Relaxed crystal structures

PtGa2 (Fm-3m), relaxed in r2SCAN:
{"group": "Fm-3m", "cell": {"a": 5.935}, "sites": [["Pt", "4a", 0, 0, 0], ["Ga", "8c", 0.25, 0.25, 0.25]]}

PtSn (P63/mmc), relaxed in r2SCAN:
{"group": "P6_3/mmc", "cell": {"a": 4.14, "c": 5.474}, "sites": [["Pt", "2a", 0, 0, 0], ["Sn", "2c", "1/3", "2/3", 0.25]]}

PtSi (Pnma), relaxed in r2SCAN:
{"group": "Pnma", "cell": {"a": 5.625, "b": 3.604, "c": 5.95}, "sites": [["Pt", "4c", 0.993, 0.25, 0.1939], ["Si", "4c", 0.1778, 0.25, 0.5821]]}

Pt2Si (I4/mmm), relaxed in r2SCAN:
{"group": "I4/mmm", "cell": {"a": 3.945, "c": 5.949}, "sites": [["Si", "2a", 0, 0, 0], ["Pt", "4d", 0, 0.5, 0.25]]}

ScPt2Sn (Fm-3m), relaxed in r2SCAN:
{"group": "Fm-3m", "cell": {"a": 6.57}, "sites": [["Sc", "4a", 0, 0, 0], ["Sn", "4b", 0.5, 0.5, 0.5], ["Pt", "8c", 0.25, 0.25, 0.25]]}

ScPt2In (Fm-3m), relaxed in r2SCAN:
{"group": "Fm-3m", "cell": {"a": 6.547}, "sites": [["Sc", "4a", 0, 0, 0], ["In", "4b", 0.5, 0.5, 0.5], ["Pt", "8c", 0.25, 0.25, 0.25]]}

PtGa (P213), relaxed in r2SCAN:
{"group": "P2_13", "cell": {"a": 4.921}, "sites": [["Pt", "4a", 0.1483, 0.1483, 0.1483], ["Ga", "4a", 0.8429, 0.8429, 0.8429]]}

YPt2Sn (P63/mmc), relaxed in PBEsol:
{"group": "P6_3/mmc", "cell": {"a": 4.509, "c": 8.966}, "sites": [["Y", "2c", "1/3", "2/3", 0.25], ["Sn", "2a", 0, 0, 0], ["Pt", "4f", "1/3", "2/3", 0.5884]]}

TiPt3 (Pm-3m), relaxed in PBEsol:
{"group": "Pm-3m", "cell": {"a": 3.899}, "sites": [["Ti", "1a", 0, 0, 0], ["Pt", "3c", 0, 0.5, 0.5]]}

ZrPt3 (Pm-3m), relaxed in PBEsol:
{"group": "Pm-3m", "cell": {"a": 3.997}, "sites": [["Zr", "1a", 0, 0, 0], ["Pt", "3c", 0, 0.5, 0.5]]}

ZrPt6Sn (Fm-3m), relaxed in r2SCAN:
{"group": "Fm-3m", "cell": {"a": 8.05}, "sites": [["Zr", "4a", 0, 0, 0], ["Sn", "4b", 0.5, 0.5, 0.5], ["Pt", "24d", 0, 0.25, 0.25]]}

Pd2Pt4Si3 (C2/m), relaxed in r2SCAN:
{"group": "C2/m", "cell": {"a": 7.122, "b": 3.941, "c": 9.892, "beta": 92.82}, "sites": [["Si", "2a", 0, 0, 0], ["Si", "4i", 0.3319, 0, 0.3303], ["Pt", "4i", 0.3329, 0, 0.0828], ["Pt", "4i", -0.001, 0, 0.2516], ["Pd", "4i", 0.6654, 0, 0.4186]]}

PdPtSi (C2/m), relaxed in PBEsol:
{"group": "C2/m", "cell": {"a": 7.057, "b": 3.94, "c": 7.077, "beta": 112.21}, "sites": [["Si", "4i", 0.2477, 0, 0.2461], ["Pt", "4i", 0.8752, 0, 0.1282], ["Pd", "4i", 0.6254, 0, 0.378]]}

PdPtSi (C2/m), relaxed in r2SCAN:
{"group": "C2/m", "cell": {"a": 7.08, "b": 3.957, "c": 7.111, "beta": 112.14}, "sites": [["Si", "4i", 0.247, 0, 0.2444], ["Pt", "4i", 0.8751, 0, 0.1286], ["Pd", "4i", 0.6254, 0, 0.3786]]}
